Relaxed surfaces of Mo2C8CaV2Sc3 (P3m1)

Miller indices refer to the conventional cell with roughly a = 3.2 Å, c = 19.6 Å. A slab's termination, or an adsorbate's site, needn't be the most stable one. Unless it was free, the lattice is the bulk crystal's, which may come from another functional.

A (0001) slab (8 C, 1 Ca, 2 Mo, 3 Sc and 2 V atoms), relaxed in PBEsol with the first 8 atoms held:
16
Lattice="3.1945 0 0 -1.5973 2.7665 0 0 0 33.0112" pbc="T T F"
C 0 1.844 11.922
Mo 0 0 13.111
C 1.597 0.922 14.298
Sc 0 1.844 15.563
C 0 0 17.141
V 1.597 0.922 17.93
C 0 0 18.729
Sc 0 1.844 20.287
C 0 0 7.617
V 0 1.844 8.136
C 0 0 9.127
Sc 1.597 0.922 10.617
C 1.597 0.922 21.571
Mo 0 0 22.744
C 0 1.844 23.952
Ca 1.597 0.922 25.414

A (0001) slab (16 C, 2 Ca, 4 Mo, 6 Sc and 4 V atoms), relaxed in PBEsol with the first 18 atoms held:
32
Lattice="3.1945 0 0 0 5.533 0 0 0 34.8733" pbc="T T F"
Sc 1.597 0.922 12.51
Sc 0 3.689 12.51
C 0 1.844 13.784
C 1.597 4.611 13.784
Mo 0 0 14.973
Mo 1.597 2.767 14.973
C 1.597 0.922 16.16
C 0 3.689 16.16
Sc 0 1.844 17.425
Sc 1.597 4.611 17.425
C 0 0 19.003
C 1.597 2.767 19.003
V 1.597 0.922 19.792
V 0 3.689 19.792
C 0 0 20.591
C 1.597 2.767 20.591
Sc 0 1.844 22.149
Sc 1.597 4.611 22.149
Ca 1.597 1.028 7.702
C 0 0.031 9.331
C 1.597 2.738 9.427
V 1.597 4.592 10.078
V 0 1.855 10.174
C 0 5.506 10.915
C 1.597 2.784 11.003
C 1.597 0.924 23.449
C 0 3.701 23.44
Mo 1.597 2.638 24.621
Mo 0 5.524 24.685
C 0 1.863 25.703
C 1.597 4.691 25.851
Ca 0 3.693 27.244

A (0001) slab (24 C, 3 Ca, 6 Mo, 9 Sc and 6 V atoms), relaxed in PBEsol with the first 27 atoms held:
48
Lattice="5.533 0 0 2.7665 4.7918 0 0 0 34.8733" pbc="T T F"
Sc 3.689 0 12.51
Sc 0.922 1.597 12.51
Sc 3.689 3.195 12.51
C 1.844 0 13.784
C 4.611 1.597 13.784
C 1.844 3.195 13.784
Mo 0 0 14.973
Mo 2.767 1.597 14.973
Mo 5.533 3.195 14.973
C 3.689 0 16.16
C 0.922 1.597 16.16
C 3.689 3.195 16.16
Sc 1.844 0 17.425
Sc 4.611 1.597 17.425
Sc 1.844 3.195 17.425
C 0 0 19.003
C 2.767 1.597 19.003
C 5.533 3.195 19.003
V 3.689 0 19.792
V 0.922 1.597 19.792
V 3.689 3.195 19.792
C 0 0 20.591
C 2.767 1.597 20.591
C 5.533 3.195 20.591
Sc 1.844 0 22.149
Sc 4.611 1.597 22.149
Sc 1.844 3.195 22.149
Ca 3.689 0 7.75
C 5.501 0 9.389
C 2.782 1.57 9.389
C 5.549 3.222 9.389
V 1.822 0 10.121
V 4.622 1.617 10.121
V 1.856 3.175 10.121
C 5.524 0 10.968
C 2.771 1.589 10.968
C 5.538 3.203 10.968
C 3.689 0 23.447
C 0.922 1.597 23.442
C 3.689 3.195 23.442
Mo 5.471 0 24.626
Mo 2.797 1.544 24.626
Mo 5.564 3.248 24.626
C 1.878 0 25.808
C 4.594 1.568 25.808
C 7.361 3.224 25.808
Ca 0.922 1.597 27.254
Ca 3.689 3.195 27.254

A (10-10) slab (32 C, 4 Ca, 8 Mo, 12 Sc and 8 V atoms), relaxed in PBEsol with the first 40 atoms held:
64
Lattice="3.1945 0 0 0 19.8533 0 0 0 30.697" pbc="T T F"
C 1.597 1.142 12.121
C 1.597 8.977 12.121
Sc 1.597 12.619 12.121
Sc 1.597 17.343 12.121
Ca 0 2.703 13.043
Sc 0 7.703 13.043
C 0 11.353 13.043
V 0 14.985 13.043
C 0 18.634 13.043
C 1.597 4.565 13.965
C 1.597 6.148 13.965
Mo 1.597 10.166 13.965
C 1.597 14.196 13.965
C 1.597 15.785 13.965
Mo 1.597 19.815 13.965
C 0 1.142 14.887
V 0 5.332 14.887
C 0 8.977 14.887
Sc 0 12.619 14.887
Sc 0 17.343 14.887
Ca 1.597 2.703 15.81
Sc 1.597 7.703 15.81
C 1.597 11.353 15.81
V 1.597 14.985 15.81
C 1.597 18.634 15.81
C 0 4.565 16.732
C 0 6.148 16.732
Mo 0 10.166 16.732
C 0 14.196 16.732
C 0 15.785 16.732
Mo 0 19.815 16.732
C 1.597 1.142 17.654
V 1.597 5.332 17.654
C 1.597 8.977 17.654
Sc 1.597 12.619 17.654
Sc 1.597 17.343 17.654
Ca 0 2.703 18.576
Sc 0 7.703 18.576
C 0 11.353 18.576
C 0 18.634 18.576
V 0 14.992 7.619
C 1.597 14.151 8.411
C 1.597 15.83 8.414
Sc 0 12.593 9.421
Sc 0 17.39 9.43
C 1.597 11.265 10.3
V 1.597 14.986 10.265
C 1.597 18.711 10.31
C 0 14.187 11.182
C 0 15.794 11.183
Mo 0 10.265 11.398
Mo 0 19.745 11.428
Mo 1.597 0.106 19.313
Mo 1.597 10.065 19.295
C 1.597 4.57 19.523
C 1.597 6.165 19.511
C 0 1.056 20.326
V 0 5.328 20.442
C 0 9.076 20.385
Sc 1.597 7.739 21.267
Ca 1.597 2.644 21.496
C 0 4.612 22.334
C 0 6.241 22.282
V 1.597 5.43 23.134

A (10-12) slab (32 C, 4 Ca, 8 Mo, 12 Sc and 8 V atoms), relaxed in PBEsol with the first 25 atoms held:
64
Lattice="3.1945 0 0 0 20.6099 0 0 0 27.9679" pbc="T T F"
C 1.597 3.694 11.611
C 0 8.956 12.12
V 0 2.66 12.28
Ca 1.597 20.491 12.463
Mo 0 17.602 12.615
Mo 1.597 7.565 12.69
Sc 1.597 14.973 12.84
V 0 12.455 13.095
C 0 6.172 13.259
Sc 1.597 4.697 13.805
C 1.597 11.447 13.772
C 1.597 18.492 13.821
C 0 1.427 13.851
C 0 15.969 14.075
Sc 0 9.68 14.237
C 1.597 12.977 14.198
C 0 2.952 14.276
C 1.597 8.213 14.785
V 1.597 1.918 14.945
Ca 0 19.748 15.128
Mo 1.597 16.86 15.28
Mo 0 6.822 15.355
Sc 0 14.23 15.505
V 1.597 11.712 15.76
C 1.597 5.429 15.924
V 0 13.908 7.718
Sc 1.597 16.524 7.656
C 1.597 12.904 8.373
C 1.597 14.441 8.806
C 0 17.434 8.784
Sc 0 11.095 8.952
C 1.597 9.614 9.474
Sc 0 15.585 10.159
Mo 1.597 18.154 10.194
Mo 0 8.351 10.26
V 1.597 13.15 10.383
C 1.597 6.902 10.557
Sc 0 5.449 11.148
C 0 12.135 11.082
C 0 19.127 11.07
C 1.597 2.297 11.322
C 1.597 16.642 11.425
C 0 13.666 11.501
Sc 1.597 10.485 11.621
Sc 0 3.89 16.425
C 0 10.668 16.532
C 0 17.815 16.539
C 1.597 0.715 16.56
C 0 12.091 16.697
C 1.597 15.308 16.729
Sc 1.597 8.941 16.914
C 1.597 2.238 16.969
C 0 7.468 17.489
V 0 1.213 17.668
Mo 1.597 6.027 17.788
Mo 0 16.336 17.775
Ca 1.597 19.133 17.895
C 0 4.767 18.565
Sc 1.597 3.27 19.095
C 1.597 16.956 19.06
C 0 20.6 19.304
C 0 1.534 19.697
V 1.597 0.494 20.333
Ca 0 17.914 20.567

A (10-13) slab (32 C, 4 Ca, 8 Mo, 12 Sc and 8 V atoms), relaxed in PBEsol with the first 28 atoms held:
64
Lattice="3.1945 0 0 1.5973 21.5183 0 0 0 26.6971" pbc="T T F"
C 3.195 7.63 11.214
C 3.195 12.429 11.222
C 1.597 15.413 11.47
C 3.195 17.948 11.53
Mo 1.597 6.178 11.607
C 3.195 4.726 11.999
C 1.597 21.462 11.999
Sc 1.597 3.194 12.359
C 3.195 1.404 12.61
V 3.195 10.98 12.615
Sc 1.597 13.511 12.673
Mo 3.195 16.148 12.776
Ca 1.597 19.033 12.983
V 1.597 0.295 13.146
C 1.597 9.896 13.161
Sc 3.195 8.086 13.404
C 1.597 6.563 13.767
C 1.597 11.362 13.774
C 3.195 14.346 14.022
C 1.597 16.881 14.082
Mo 3.195 5.111 14.159
C 1.597 3.659 14.552
C 3.195 20.395 14.552
Sc 3.195 2.127 14.911
C 1.597 0.337 15.162
V 1.597 9.913 15.167
Sc 3.195 12.444 15.226
Mo 1.597 15.081 15.329
V 3.195 13.147 7.481
Sc 1.597 15.747 7.739
C 1.597 12.07 8.004
Sc 3.195 10.189 8.346
C 1.597 13.545 8.631
C 1.597 8.655 8.672
C 3.195 16.568 8.981
Mo 3.195 7.287 9.291
C 1.597 5.828 9.399
C 1.597 1.155 9.575
Sc 3.195 4.291 9.79
C 1.597 2.544 9.947
V 1.597 12.054 10.032
Sc 3.195 14.5 10.094
Ca 3.195 20.298 10.322
Mo 1.597 17.05 10.432
V 3.195 1.416 10.576
C 3.195 10.956 10.585
Sc 1.597 9.225 10.909
Ca 3.195 17.989 15.62
V 1.597 20.762 15.724
C 3.195 8.779 15.792
Sc 1.597 7.03 15.968
C 3.195 10.166 16.147
C 3.195 5.505 16.363
C 1.597 13.35 16.439
Mo 1.597 4.05 16.486
C 3.195 15.876 16.759
C 3.195 2.699 17.108
C 1.597 19.385 17.225
Sc 1.597 1.14 17.413
Mo 3.195 14.201 17.766
C 1.597 20.888 17.769
V 3.195 19.803 18.292
Ca 1.597 16.844 18.42
C 1.597 14.478 18.867
